Relaxed crystal structures

Hg7Cd16RhSe16S8 (P1), relaxed in r2SCAN+rVV10:
{"group": "P1", "cell": {"a": 10.128, "b": 12.745, "c": 10.125, "alpha": 89.92, "beta": 86.72, "gamma": 89.96}, "sites": [["Rh", "1a", 0.2889, 0.4226, 0.2881], ["Hg", "1a", 0.2089, 0.0801, 0.7105], ["Hg", "1a", 0.5391, 0.921, 0.5417], ["Hg", "1a", 0.4538, 0.5794, 0.966], ["Hg", "1a", 0.7867, 0.4205, 0.793], ["Hg", "1a", 0.7101, 0.0793, 0.2112], ["Hg", "1a", 0.039, 0.9207, 0.0388], ["Hg", "1a", 0.9633, 0.5747, 0.462], ["Cd", "1a", 0.2184, 0.7543, 0.7024], ["Cd", "1a", 0.0499, 0.2478, 0.0324], ["Cd", "1a", 0.2138, 0.4173, 0.6896], ["Cd", "1a", 0.0553, 0.5796, 0.0405], ["Cd", "1a", 0.4652, 0.256, 0.9567], ["Cd", "1a", 0.2973, 0.7433, 0.2816], ["Cd", "1a", 0.4626, 0.9169, 0.9454], ["Cd", "1a", 0.3046, 0.085, 0.2872], ["Cd", "1a", 0.7193, 0.7541, 0.202], ["Cd", "1a", 0.5465, 0.247, 0.5297], ["Cd", "1a", 0.7069, 0.4169, 0.1982], ["Cd", "1a", 0.5539, 0.5814, 0.5357], ["Cd", "1a", 0.9724, 0.2575, 0.4496], ["Cd", "1a", 0.798, 0.7431, 0.7808], ["Cd", "1a", 0.9606, 0.9166, 0.446], ["Cd", "1a", 0.8044, 0.0865, 0.7877], ["Se", "1a", 0.0278, 0.7484, 0.8922], ["Se", "1a", 0.3606, 0.2495, 0.7242], ["Se", "1a", 0.0278, 0.4167, 0.8843], ["Se", "1a", 0.3623, 0.5835, 0.7248], ["Se", "1a", 0.2768, 0.2601, 0.1493], ["Se", "1a", 0.609, 0.7479, 0.9724], ["Se", "1a", 0.2764, 0.9164, 0.1396], ["Se", "1a", 0.6099, 0.0848, 0.9738], ["Se", "1a", 0.5275, 0.751, 0.3901], ["Se", "1a", 0.8588, 0.2506, 0.2219], ["Se", "1a", 0.5117, 0.4168, 0.3842], ["Se", "1a", 0.86, 0.5817, 0.225], ["Se", "1a", 0.7784, 0.2532, 0.6361], ["Se", "1a", 0.1088, 0.7486, 0.4729], ["Se", "1a", 0.7765, 0.9171, 0.6416], ["Se", "1a", 0.1104, 0.0834, 0.4731], ["S", "1a", 0.1205, 0.4174, 0.4623], ["S", "1a", 0.0252, 0.0844, 0.894], ["S", "1a", 0.3564, 0.9178, 0.7255], ["S", "1a", 0.2739, 0.5736, 0.1523], ["S", "1a", 0.6059, 0.4183, 0.9757], ["S", "1a", 0.5249, 0.0827, 0.3928], ["S", "1a", 0.8575, 0.9174, 0.2246], ["S", "1a", 0.7752, 0.5807, 0.64]]}

Hg8Cd15PtSe16S8 (P1), relaxed in r2SCAN+rVV10:
{"group": "P1", "cell": {"a": 10.139, "b": 12.707, "c": 10.132, "alpha": 89.24, "beta": 86.21, "gamma": 89.4}, "sites": [["Hg", "1a", 0.289, 0.4206, 0.2905], ["Hg", "1a", 0.2138, 0.0801, 0.723], ["Hg", "1a", 0.5312, 0.9205, 0.5581], ["Hg", "1a", 0.4573, 0.5848, 0.9536], ["Hg", "1a", 0.7868, 0.4169, 0.7998], ["Hg", "1a", 0.7159, 0.075, 0.2224], ["Hg", "1a", 0.0411, 0.912, 0.0375], ["Hg", "1a", 0.9454, 0.5622, 0.4644], ["Pt", "1a", 0.2251, 0.7769, 0.6841], ["Cd", "1a", 0.0454, 0.2444, 0.0406], ["Cd", "1a", 0.2103, 0.4229, 0.6996], ["Cd", "1a", 0.0614, 0.587, 0.0343], ["Cd", "1a", 0.4684, 0.2523, 0.9591], ["Cd", "1a", 0.2923, 0.7409, 0.2968], ["Cd", "1a", 0.4689, 0.9122, 0.9677], ["Cd", "1a", 0.3063, 0.0799, 0.2971], ["Cd", "1a", 0.7191, 0.7542, 0.2129], ["Cd", "1a", 0.5487, 0.2453, 0.5356], ["Cd", "1a", 0.708, 0.4193, 0.1996], ["Cd", "1a", 0.545, 0.5866, 0.5481], ["Cd", "1a", 0.9711, 0.2464, 0.4602], ["Cd", "1a", 0.8073, 0.7442, 0.7808], ["Cd", "1a", 0.9693, 0.9063, 0.4535], ["Cd", "1a", 0.8057, 0.0797, 0.7954], ["Se", "1a", 0.0468, 0.7529, 0.8714], ["Se", "1a", 0.3601, 0.2525, 0.7293], ["Se", "1a", 0.0246, 0.417, 0.8949], ["Se", "1a", 0.3416, 0.6018, 0.7262], ["Se", "1a", 0.2756, 0.2482, 0.1473], ["Se", "1a", 0.6215, 0.7449, 0.978], ["Se", "1a", 0.2728, 0.9132, 0.1513], ["Se", "1a", 0.6139, 0.0814, 0.9855], ["Se", "1a", 0.5249, 0.7553, 0.3975], ["Se", "1a", 0.8571, 0.2495, 0.2329], ["Se", "1a", 0.5232, 0.4205, 0.3967], ["Se", "1a", 0.865, 0.5818, 0.2221], ["Se", "1a", 0.7765, 0.2494, 0.647], ["Se", "1a", 0.1037, 0.7298, 0.4904], ["Se", "1a", 0.7756, 0.9173, 0.6419], ["Se", "1a", 0.1142, 0.0743, 0.4859], ["S", "1a", 0.1085, 0.4098, 0.4795], ["S", "1a", 0.0242, 0.0828, 0.9012], ["S", "1a", 0.3574, 0.9125, 0.75], ["S", "1a", 0.2768, 0.5848, 0.1455], ["S", "1a", 0.6006, 0.4182, 0.9809], ["S", "1a", 0.5258, 0.081, 0.4017], ["S", "1a", 0.8655, 0.9126, 0.2317], ["S", "1a", 0.7665, 0.5802, 0.6498]]}

Hg8Cd15PtSe16S8 (P1), no spin, relaxed in r2SCAN+rVV10:
{"group": "P1", "cell": {"a": 10.266, "b": 12.57, "c": 10.047, "alpha": 87.11, "beta": 85.98, "gamma": 89.9}, "sites": [["Hg", "1a", 0.289, 0.4206, 0.2905], ["Hg", "1a", 0.226, 0.0651, 0.7443], ["Hg", "1a", 0.518, 0.9079, 0.5833], ["Hg", "1a", 0.4609, 0.5808, 0.9619], ["Hg", "1a", 0.7957, 0.4162, 0.8107], ["Hg", "1a", 0.7155, 0.0688, 0.2527], ["Hg", "1a", 0.0425, 0.9312, 0.0623], ["Hg", "1a", 0.9562, 0.5493, 0.4716], ["Pt", "1a", 0.2212, 0.7547, 0.7236], ["Cd", "1a", 0.05, 0.2541, 0.0495], ["Cd", "1a", 0.2237, 0.4227, 0.7084], ["Cd", "1a", 0.0651, 0.6072, 0.0294], ["Cd", "1a", 0.4776, 0.2467, 0.972], ["Cd", "1a", 0.2904, 0.7328, 0.3224], ["Cd", "1a", 0.4724, 0.9061, 0.997], ["Cd", "1a", 0.3068, 0.0783, 0.3151], ["Cd", "1a", 0.7294, 0.7505, 0.2255], ["Cd", "1a", 0.5514, 0.2442, 0.5493], ["Cd", "1a", 0.7184, 0.4145, 0.2078], ["Cd", "1a", 0.567, 0.5805, 0.5392], ["Cd", "1a", 0.9763, 0.2372, 0.4766], ["Cd", "1a", 0.7969, 0.7471, 0.7847], ["Cd", "1a", 0.9758, 0.8945, 0.4802], ["Cd", "1a", 0.8065, 0.077, 0.8116], ["Se", "1a", 0.0284, 0.7833, 0.8783], ["Se", "1a", 0.3645, 0.2459, 0.7443], ["Se", "1a", 0.033, 0.4314, 0.8994], ["Se", "1a", 0.3697, 0.5982, 0.7201], ["Se", "1a", 0.2786, 0.2471, 0.1545], ["Se", "1a", 0.626, 0.7396, 0.9939], ["Se", "1a", 0.27, 0.9114, 0.173], ["Se", "1a", 0.6202, 0.0751, 1.0078], ["Se", "1a", 0.5274, 0.7595, 0.4018], ["Se", "1a", 0.8649, 0.2438, 0.2462], ["Se", "1a", 0.525, 0.4177, 0.3951], ["Se", "1a", 0.8758, 0.579, 0.2288], ["Se", "1a", 0.7782, 0.2517, 0.6577], ["Se", "1a", 0.1081, 0.7158, 0.5244], ["Se", "1a", 0.7675, 0.9259, 0.6467], ["Se", "1a", 0.1191, 0.0649, 0.5084], ["S", "1a", 0.1194, 0.4001, 0.49], ["S", "1a", 0.0262, 0.0956, 0.9079], ["S", "1a", 0.3541, 0.8909, 0.7829], ["S", "1a", 0.2757, 0.5921, 0.1485], ["S", "1a", 0.608, 0.4151, 0.9898], ["S", "1a", 0.522, 0.0778, 0.4226], ["S", "1a", 0.8712, 0.9099, 0.2565], ["S", "1a", 0.7765, 0.5822, 0.6527]]}

Hg8Cd15WSe16S8 (P1), relaxed in r2SCAN+rVV10:
{"group": "P1", "cell": {"a": 10.141, "b": 12.824, "c": 10.153, "alpha": 89.52, "beta": 86.83, "gamma": 89.77}, "sites": [["Hg", "1a", 0.289, 0.4206, 0.2905], ["Hg", "1a", 0.1971, 0.0993, 0.7136], ["Hg", "1a", 0.54, 0.9225, 0.5418], ["Hg", "1a", 0.4592, 0.585, 0.9636], ["Hg", "1a", 0.7868, 0.4196, 0.7928], ["Hg", "1a", 0.713, 0.0771, 0.2155], ["Hg", "1a", 0.0369, 0.9163, 0.0416], ["Hg", "1a", 0.9525, 0.5743, 0.4571], ["W", "1a", 0.2339, 0.7694, 0.7018], ["Cd", "1a", 0.0435, 0.2465, 0.0365], ["Cd", "1a", 0.208, 0.4187, 0.6943], ["Cd", "1a", 0.0589, 0.5846, 0.0326], ["Cd", "1a", 0.4674, 0.2556, 0.9574], ["Cd", "1a", 0.2935, 0.7438, 0.2906], ["Cd", "1a", 0.4613, 0.9162, 0.9566], ["Cd", "1a", 0.3052, 0.0832, 0.2899], ["Cd", "1a", 0.7148, 0.7571, 0.2059], ["Cd", "1a", 0.5511, 0.2475, 0.5299], ["Cd", "1a", 0.7093, 0.4226, 0.1947], ["Cd", "1a", 0.55, 0.5848, 0.5444], ["Cd", "1a", 0.9678, 0.2529, 0.4516], ["Cd", "1a", 0.8036, 0.7444, 0.7789], ["Cd", "1a", 0.9641, 0.9123, 0.4541], ["Cd", "1a", 0.8018, 0.0844, 0.794], ["Se", "1a", 0.0487, 0.7535, 0.8709], ["Se", "1a", 0.3643, 0.2552, 0.7235], ["Se", "1a", 0.0258, 0.4174, 0.8901], ["Se", "1a", 0.3442, 0.596, 0.7235], ["Se", "1a", 0.275, 0.251, 0.143], ["Se", "1a", 0.6151, 0.7511, 0.9708], ["Se", "1a", 0.2739, 0.9146, 0.1468], ["Se", "1a", 0.6082, 0.0834, 0.9789], ["Se", "1a", 0.5255, 0.7523, 0.395], ["Se", "1a", 0.8536, 0.2521, 0.2245], ["Se", "1a", 0.5261, 0.4213, 0.3919], ["Se", "1a", 0.8628, 0.5877, 0.2162], ["Se", "1a", 0.7789, 0.2508, 0.6426], ["Se", "1a", 0.114, 0.7419, 0.4966], ["Se", "1a", 0.7754, 0.9184, 0.6445], ["Se", "1a", 0.1102, 0.0807, 0.4745], ["S", "1a", 0.1058, 0.4155, 0.4739], ["S", "1a", 0.0223, 0.0834, 0.8995], ["S", "1a", 0.3495, 0.9219, 0.7326], ["S", "1a", 0.274, 0.5856, 0.146], ["S", "1a", 0.6018, 0.4205, 0.9746], ["S", "1a", 0.5245, 0.0842, 0.3964], ["S", "1a", 0.8604, 0.9148, 0.2319], ["S", "1a", 0.7722, 0.5825, 0.645]]}

Hg8Cd15TcSe16S8 (P1), relaxed in r2SCAN+rVV10:
{"group": "P1", "cell": {"a": 10.152, "b": 12.782, "c": 10.148, "alpha": 90, "beta": 86.72, "gamma": 89.93}, "sites": [["Hg", "1a", 0.289, 0.4206, 0.2905], ["Hg", "1a", 0.2106, 0.0807, 0.7116], ["Hg", "1a", 0.5421, 0.922, 0.5403], ["Hg", "1a", 0.4603, 0.5776, 0.9609], ["Hg", "1a", 0.7905, 0.4201, 0.7899], ["Hg", "1a", 0.7107, 0.0795, 0.2105], ["Hg", "1a", 0.0371, 0.9183, 0.041], ["Hg", "1a", 0.9588, 0.5789, 0.4598], ["Tc", "1a", 0.2223, 0.7588, 0.7028], ["Cd", "1a", 0.0485, 0.2443, 0.0314], ["Cd", "1a", 0.2125, 0.4177, 0.6953], ["Cd", "1a", 0.0554, 0.5833, 0.0376], ["Cd", "1a", 0.4696, 0.2541, 0.9528], ["Cd", "1a", 0.297, 0.7448, 0.2824], ["Cd", "1a", 0.4613, 0.9159, 0.9452], ["Cd", "1a", 0.3049, 0.0821, 0.2878], ["Cd", "1a", 0.7166, 0.7548, 0.2034], ["Cd", "1a", 0.5488, 0.2453, 0.5308], ["Cd", "1a", 0.7122, 0.4171, 0.1959], ["Cd", "1a", 0.5538, 0.583, 0.5404], ["Cd", "1a", 0.9701, 0.254, 0.4525], ["Cd", "1a", 0.7987, 0.7441, 0.7827], ["Cd", "1a", 0.9635, 0.915, 0.4458], ["Cd", "1a", 0.806, 0.0826, 0.7887], ["Se", "1a", 0.032, 0.75, 0.886], ["Se", "1a", 0.3611, 0.2502, 0.7226], ["Se", "1a", 0.0273, 0.416, 0.8894], ["Se", "1a", 0.3579, 0.5868, 0.7245], ["Se", "1a", 0.2782, 0.2502, 0.1405], ["Se", "1a", 0.6098, 0.7486, 0.9726], ["Se", "1a", 0.2757, 0.9155, 0.1389], ["Se", "1a", 0.6113, 0.0823, 0.9734], ["Se", "1a", 0.5266, 0.7506, 0.392], ["Se", "1a", 0.8605, 0.2494, 0.2228], ["Se", "1a", 0.5265, 0.4171, 0.3896], ["Se", "1a", 0.8611, 0.584, 0.2225], ["Se", "1a", 0.7783, 0.2498, 0.6402], ["Se", "1a", 0.1119, 0.7477, 0.4777], ["Se", "1a", 0.7781, 0.9155, 0.64], ["Se", "1a", 0.1117, 0.0822, 0.474], ["S", "1a", 0.1075, 0.4174, 0.4752], ["S", "1a", 0.0261, 0.081, 0.8934], ["S", "1a", 0.3569, 0.9165, 0.7238], ["S", "1a", 0.2753, 0.5822, 0.1428], ["S", "1a", 0.6085, 0.4167, 0.9749], ["S", "1a", 0.5255, 0.0826, 0.3921], ["S", "1a", 0.8569, 0.9168, 0.2262], ["S", "1a", 0.7752, 0.5819, 0.643]]}

Hg8Cd15ReSe16S8 (P1), relaxed in r2SCAN:
{"group": "P1", "cell": {"a": 10.206, "b": 12.835, "c": 10.212, "alpha": 90.1, "beta": 86.86, "gamma": 90.11}, "sites": [["Hg", "1a", 0.289, 0.4206, 0.2905], ["Hg", "1a", 0.2091, 0.0829, 0.7108], ["Hg", "1a", 0.53, 0.9241, 0.5447], ["Hg", "1a", 0.4606, 0.5847, 0.9663], ["Hg", "1a", 0.787, 0.4218, 0.7912], ["Hg", "1a", 0.709, 0.0788, 0.2101], ["Hg", "1a", 0.0395, 0.9225, 0.0371], ["Hg", "1a", 0.9572, 0.5817, 0.4613], ["Re", "1a", 0.2209, 0.7556, 0.7004], ["Cd", "1a", 0.0437, 0.2471, 0.0338], ["Cd", "1a", 0.2084, 0.4195, 0.696], ["Cd", "1a", 0.0588, 0.5859, 0.035], ["Cd", "1a", 0.4675, 0.2572, 0.9536], ["Cd", "1a", 0.2976, 0.7465, 0.2883], ["Cd", "1a", 0.4583, 0.9142, 0.9486], ["Cd", "1a", 0.3046, 0.085, 0.2874], ["Cd", "1a", 0.7186, 0.7585, 0.2027], ["Cd", "1a", 0.5484, 0.2481, 0.5302], ["Cd", "1a", 0.7116, 0.4228, 0.1961], ["Cd", "1a", 0.5513, 0.5883, 0.5392], ["Cd", "1a", 0.9671, 0.2578, 0.4522], ["Cd", "1a", 0.8027, 0.748, 0.7762], ["Cd", "1a", 0.9597, 0.9218, 0.4496], ["Cd", "1a", 0.8016, 0.0849, 0.7905], ["Se", "1a", 0.0466, 0.752, 0.8703], ["Se", "1a", 0.3605, 0.2539, 0.7222], ["Se", "1a", 0.0251, 0.4185, 0.8898], ["Se", "1a", 0.3482, 0.6003, 0.7242], ["Se", "1a", 0.2754, 0.2519, 0.1396], ["Se", "1a", 0.6166, 0.7524, 0.9695], ["Se", "1a", 0.2745, 0.9153, 0.1426], ["Se", "1a", 0.6052, 0.083, 0.9727], ["Se", "1a", 0.5291, 0.7538, 0.3897], ["Se", "1a", 0.8555, 0.2526, 0.2233], ["Se", "1a", 0.526, 0.4209, 0.3909], ["Se", "1a", 0.8655, 0.5895, 0.2207], ["Se", "1a", 0.7772, 0.2519, 0.6409], ["Se", "1a", 0.1172, 0.7536, 0.495], ["Se", "1a", 0.7719, 0.9194, 0.6392], ["Se", "1a", 0.1113, 0.0867, 0.4727], ["S", "1a", 0.107, 0.4209, 0.4751], ["S", "1a", 0.0228, 0.0847, 0.8928], ["S", "1a", 0.3391, 0.9011, 0.7268], ["S", "1a", 0.2742, 0.5858, 0.1467], ["S", "1a", 0.6048, 0.4212, 0.9755], ["S", "1a", 0.524, 0.0841, 0.3936], ["S", "1a", 0.8615, 0.9186, 0.2259], ["S", "1a", 0.7716, 0.5838, 0.6433]]}

Hg7Cd16OsSe16S8 (P1), relaxed in r2SCAN:
{"group": "P1", "cell": {"a": 10.227, "b": 12.892, "c": 10.054, "alpha": 89.58, "beta": 87.21, "gamma": 89.86}, "sites": [["Os", "1a", 0.2928, 0.4212, 0.2959], ["Hg", "1a", 0.2105, 0.0806, 0.7093], ["Hg", "1a", 0.544, 0.9223, 0.5463], ["Hg", "1a", 0.4499, 0.5774, 0.9748], ["Hg", "1a", 0.7915, 0.4206, 0.7937], ["Hg", "1a", 0.7072, 0.0775, 0.2084], ["Hg", "1a", 0.0389, 0.9211, 0.0389], ["Hg", "1a", 0.9591, 0.5768, 0.4638], ["Cd", "1a", 0.2186, 0.7544, 0.7036], ["Cd", "1a", 0.0557, 0.2477, 0.0343], ["Cd", "1a", 0.2126, 0.4197, 0.6798], ["Cd", "1a", 0.0611, 0.5769, 0.0451], ["Cd", "1a", 0.4632, 0.257, 0.9572], ["Cd", "1a", 0.2996, 0.7454, 0.2883], ["Cd", "1a", 0.4624, 0.9167, 0.9454], ["Cd", "1a", 0.3054, 0.081, 0.2895], ["Cd", "1a", 0.7186, 0.7547, 0.2002], ["Cd", "1a", 0.545, 0.2494, 0.5265], ["Cd", "1a", 0.7147, 0.4169, 0.1899], ["Cd", "1a", 0.552, 0.5827, 0.5366], ["Cd", "1a", 0.9683, 0.2556, 0.446], ["Cd", "1a", 0.8002, 0.742, 0.7855], ["Cd", "1a", 0.9598, 0.917, 0.4467], ["Cd", "1a", 0.8061, 0.0885, 0.7885], ["Se", "1a", 0.0313, 0.7466, 0.8966], ["Se", "1a", 0.3576, 0.2519, 0.7202], ["Se", "1a", 0.0331, 0.4168, 0.8832], ["Se", "1a", 0.36, 0.5828, 0.7251], ["Se", "1a", 0.281, 0.2615, 0.1592], ["Se", "1a", 0.6049, 0.7467, 0.9703], ["Se", "1a", 0.2769, 0.9152, 0.1399], ["Se", "1a", 0.6064, 0.0854, 0.969], ["Se", "1a", 0.531, 0.7537, 0.3927], ["Se", "1a", 0.8572, 0.2479, 0.2152], ["Se", "1a", 0.5155, 0.4208, 0.3738], ["Se", "1a", 0.8595, 0.583, 0.221], ["Se", "1a", 0.7771, 0.255, 0.6348], ["Se", "1a", 0.106, 0.749, 0.4731], ["Se", "1a", 0.7802, 0.9173, 0.6463], ["Se", "1a", 0.1077, 0.0836, 0.4709], ["S", "1a", 0.1148, 0.4177, 0.4461], ["S", "1a", 0.0278, 0.0857, 0.8945], ["S", "1a", 0.3548, 0.9179, 0.7234], ["S", "1a", 0.277, 0.5684, 0.1719], ["S", "1a", 0.6046, 0.4176, 0.9704], ["S", "1a", 0.5265, 0.0833, 0.3941], ["S", "1a", 0.8554, 0.9173, 0.2228], ["S", "1a", 0.7733, 0.582, 0.6425]]}

Hg7Cd16IrSe16S8 (P1), relaxed in r2SCAN+rVV10:
{"group": "P1", "cell": {"a": 10.127, "b": 12.738, "c": 10.125, "alpha": 89.9, "beta": 86.75, "gamma": 89.93}, "sites": [["Ir", "1a", 0.2876, 0.4232, 0.2887], ["Hg", "1a", 0.2088, 0.08, 0.7108], ["Hg", "1a", 0.539, 0.9208, 0.542], ["Hg", "1a", 0.4533, 0.58, 0.9665], ["Hg", "1a", 0.786, 0.4206, 0.7936], ["Hg", "1a", 0.7102, 0.0787, 0.211], ["Hg", "1a", 0.0392, 0.9206, 0.0386], ["Hg", "1a", 0.9635, 0.5736, 0.4629], ["Cd", "1a", 0.2179, 0.7544, 0.7024], ["Cd", "1a", 0.0499, 0.248, 0.0329], ["Cd", "1a", 0.2143, 0.4175, 0.6896], ["Cd", "1a", 0.0554, 0.5785, 0.041], ["Cd", "1a", 0.4648, 0.2563, 0.9572], ["Cd", "1a", 0.2975, 0.7427, 0.2822], ["Cd", "1a", 0.4625, 0.9169, 0.9457], ["Cd", "1a", 0.3047, 0.0848, 0.2875], ["Cd", "1a", 0.7197, 0.7538, 0.2023], ["Cd", "1a", 0.5464, 0.2468, 0.5298], ["Cd", "1a", 0.7062, 0.417, 0.1985], ["Cd", "1a", 0.5536, 0.581, 0.5357], ["Cd", "1a", 0.9723, 0.2573, 0.4492], ["Cd", "1a", 0.7983, 0.7426, 0.7813], ["Cd", "1a", 0.9604, 0.9164, 0.4465], ["Cd", "1a", 0.8043, 0.0865, 0.7878], ["Se", "1a", 0.0281, 0.7477, 0.8929], ["Se", "1a", 0.3607, 0.2493, 0.7243], ["Se", "1a", 0.0279, 0.4163, 0.8838], ["Se", "1a", 0.3623, 0.5837, 0.7249], ["Se", "1a", 0.2768, 0.2615, 0.151], ["Se", "1a", 0.6092, 0.748, 0.9728], ["Se", "1a", 0.2764, 0.9161, 0.1399], ["Se", "1a", 0.6096, 0.085, 0.9738], ["Se", "1a", 0.5278, 0.7508, 0.3902], ["Se", "1a", 0.8584, 0.2506, 0.2219], ["Se", "1a", 0.5093, 0.4166, 0.3835], ["Se", "1a", 0.8602, 0.5812, 0.2256], ["Se", "1a", 0.7785, 0.2534, 0.636], ["Se", "1a", 0.1086, 0.7481, 0.4729], ["Se", "1a", 0.7765, 0.9168, 0.6421], ["Se", "1a", 0.1104, 0.0833, 0.4733], ["S", "1a", 0.1228, 0.4167, 0.4606], ["S", "1a", 0.0251, 0.0845, 0.8943], ["S", "1a", 0.3562, 0.9176, 0.7257], ["S", "1a", 0.2741, 0.5714, 0.1543], ["S", "1a", 0.6055, 0.4184, 0.9761], ["S", "1a", 0.5251, 0.0825, 0.3928], ["S", "1a", 0.8578, 0.9171, 0.2247], ["S", "1a", 0.7749, 0.5805, 0.6403]]}

Hg8Cd15PdSe16S8 (P1), relaxed in r2SCAN+rVV10:
{"group": "P1", "cell": {"a": 10.133, "b": 12.72, "c": 10.139, "alpha": 89.29, "beta": 86.18, "gamma": 89.34}, "sites": [["Hg", "1a", 0.289, 0.4206, 0.2905], ["Hg", "1a", 0.2148, 0.0798, 0.7206], ["Hg", "1a", 0.5318, 0.9211, 0.5568], ["Hg", "1a", 0.4586, 0.5856, 0.9546], ["Hg", "1a", 0.7879, 0.4182, 0.7967], ["Hg", "1a", 0.7169, 0.0756, 0.2214], ["Hg", "1a", 0.0438, 0.914, 0.0368], ["Hg", "1a", 0.9477, 0.567, 0.46], ["Pd", "1a", 0.225, 0.7715, 0.6881], ["Cd", "1a", 0.0463, 0.2446, 0.0387], ["Cd", "1a", 0.2104, 0.4222, 0.698], ["Cd", "1a", 0.061, 0.5866, 0.034], ["Cd", "1a", 0.469, 0.2534, 0.9568], ["Cd", "1a", 0.2928, 0.7414, 0.2939], ["Cd", "1a", 0.4698, 0.9154, 0.9631], ["Cd", "1a", 0.3069, 0.0809, 0.2954], ["Cd", "1a", 0.7187, 0.755, 0.2107], ["Cd", "1a", 0.5492, 0.2456, 0.534], ["Cd", "1a", 0.7079, 0.4185, 0.1977], ["Cd", "1a", 0.5464, 0.587, 0.5462], ["Cd", "1a", 0.9715, 0.2482, 0.4588], ["Cd", "1a", 0.8075, 0.7444, 0.7794], ["Cd", "1a", 0.9693, 0.9078, 0.451], ["Cd", "1a", 0.8062, 0.0803, 0.7934], ["Se", "1a", 0.0453, 0.7527, 0.8736], ["Se", "1a", 0.3604, 0.2524, 0.7275], ["Se", "1a", 0.0249, 0.4172, 0.8936], ["Se", "1a", 0.3443, 0.5984, 0.7262], ["Se", "1a", 0.2764, 0.249, 0.1456], ["Se", "1a", 0.6208, 0.7467, 0.9761], ["Se", "1a", 0.2751, 0.9142, 0.1493], ["Se", "1a", 0.6155, 0.0832, 0.9845], ["Se", "1a", 0.525, 0.7556, 0.3962], ["Se", "1a", 0.8582, 0.2498, 0.2314], ["Se", "1a", 0.5238, 0.4207, 0.3954], ["Se", "1a", 0.8633, 0.5818, 0.2198], ["Se", "1a", 0.7769, 0.2499, 0.6456], ["Se", "1a", 0.105, 0.7324, 0.4875], ["Se", "1a", 0.7765, 0.9176, 0.6405], ["Se", "1a", 0.1143, 0.0757, 0.4839], ["S", "1a", 0.1078, 0.4118, 0.4784], ["S", "1a", 0.0251, 0.0832, 0.8991], ["S", "1a", 0.3585, 0.9144, 0.7474], ["S", "1a", 0.2768, 0.5846, 0.1446], ["S", "1a", 0.6017, 0.4188, 0.9787], ["S", "1a", 0.5265, 0.0813, 0.4001], ["S", "1a", 0.8659, 0.9128, 0.2294], ["S", "1a", 0.7683, 0.5812, 0.6471]]}

Hg8Cd15NbSe16S8 (P1), relaxed in r2SCAN+rVV10:
{"group": "P1", "cell": {"a": 10.174, "b": 12.795, "c": 10.178, "alpha": 90.05, "beta": 86.86, "gamma": 90.06}, "sites": [["Hg", "1a", 0.289, 0.4206, 0.2905], ["Hg", "1a", 0.2051, 0.0873, 0.7104], ["Hg", "1a", 0.5388, 0.924, 0.5394], ["Hg", "1a", 0.4625, 0.583, 0.9713], ["Hg", "1a", 0.7871, 0.4208, 0.7911], ["Hg", "1a", 0.7089, 0.0803, 0.2111], ["Hg", "1a", 0.0388, 0.9256, 0.0441], ["Hg", "1a", 0.9522, 0.5747, 0.4594], ["Nb", "1a", 0.2222, 0.757, 0.6991], ["Cd", "1a", 0.0449, 0.247, 0.0331], ["Cd", "1a", 0.2094, 0.4178, 0.6965], ["Cd", "1a", 0.0561, 0.5847, 0.0356], ["Cd", "1a", 0.4669, 0.2566, 0.9543], ["Cd", "1a", 0.295, 0.7461, 0.2853], ["Cd", "1a", 0.4603, 0.9173, 0.9468], ["Cd", "1a", 0.3045, 0.0844, 0.2873], ["Cd", "1a", 0.7149, 0.7574, 0.2043], ["Cd", "1a", 0.5493, 0.2477, 0.5302], ["Cd", "1a", 0.7115, 0.4207, 0.1956], ["Cd", "1a", 0.5525, 0.5849, 0.5402], ["Cd", "1a", 0.9685, 0.2565, 0.4516], ["Cd", "1a", 0.8007, 0.7466, 0.7797], ["Cd", "1a", 0.9584, 0.9202, 0.4482], ["Cd", "1a", 0.8021, 0.0856, 0.7904], ["Se", "1a", 0.0386, 0.7534, 0.8805], ["Se", "1a", 0.3618, 0.2528, 0.7221], ["Se", "1a", 0.0253, 0.4179, 0.8892], ["Se", "1a", 0.3554, 0.5912, 0.727], ["Se", "1a", 0.2755, 0.2514, 0.14], ["Se", "1a", 0.6134, 0.7525, 0.9708], ["Se", "1a", 0.2761, 0.9158, 0.1407], ["Se", "1a", 0.6077, 0.0844, 0.9737], ["Se", "1a", 0.5252, 0.7518, 0.3922], ["Se", "1a", 0.8573, 0.2521, 0.223], ["Se", "1a", 0.5264, 0.4196, 0.3898], ["Se", "1a", 0.8623, 0.5883, 0.2203], ["Se", "1a", 0.7782, 0.2515, 0.6398], ["Se", "1a", 0.1091, 0.7503, 0.4827], ["Se", "1a", 0.7742, 0.9184, 0.6413], ["Se", "1a", 0.1108, 0.0848, 0.472], ["S", "1a", 0.1077, 0.4195, 0.4755], ["S", "1a", 0.0233, 0.084, 0.8934], ["S", "1a", 0.3487, 0.9134, 0.7249], ["S", "1a", 0.2728, 0.5845, 0.1455], ["S", "1a", 0.6055, 0.4198, 0.9753], ["S", "1a", 0.5237, 0.0845, 0.3932], ["S", "1a", 0.8574, 0.9181, 0.2265], ["S", "1a", 0.7727, 0.5835, 0.6442]]}
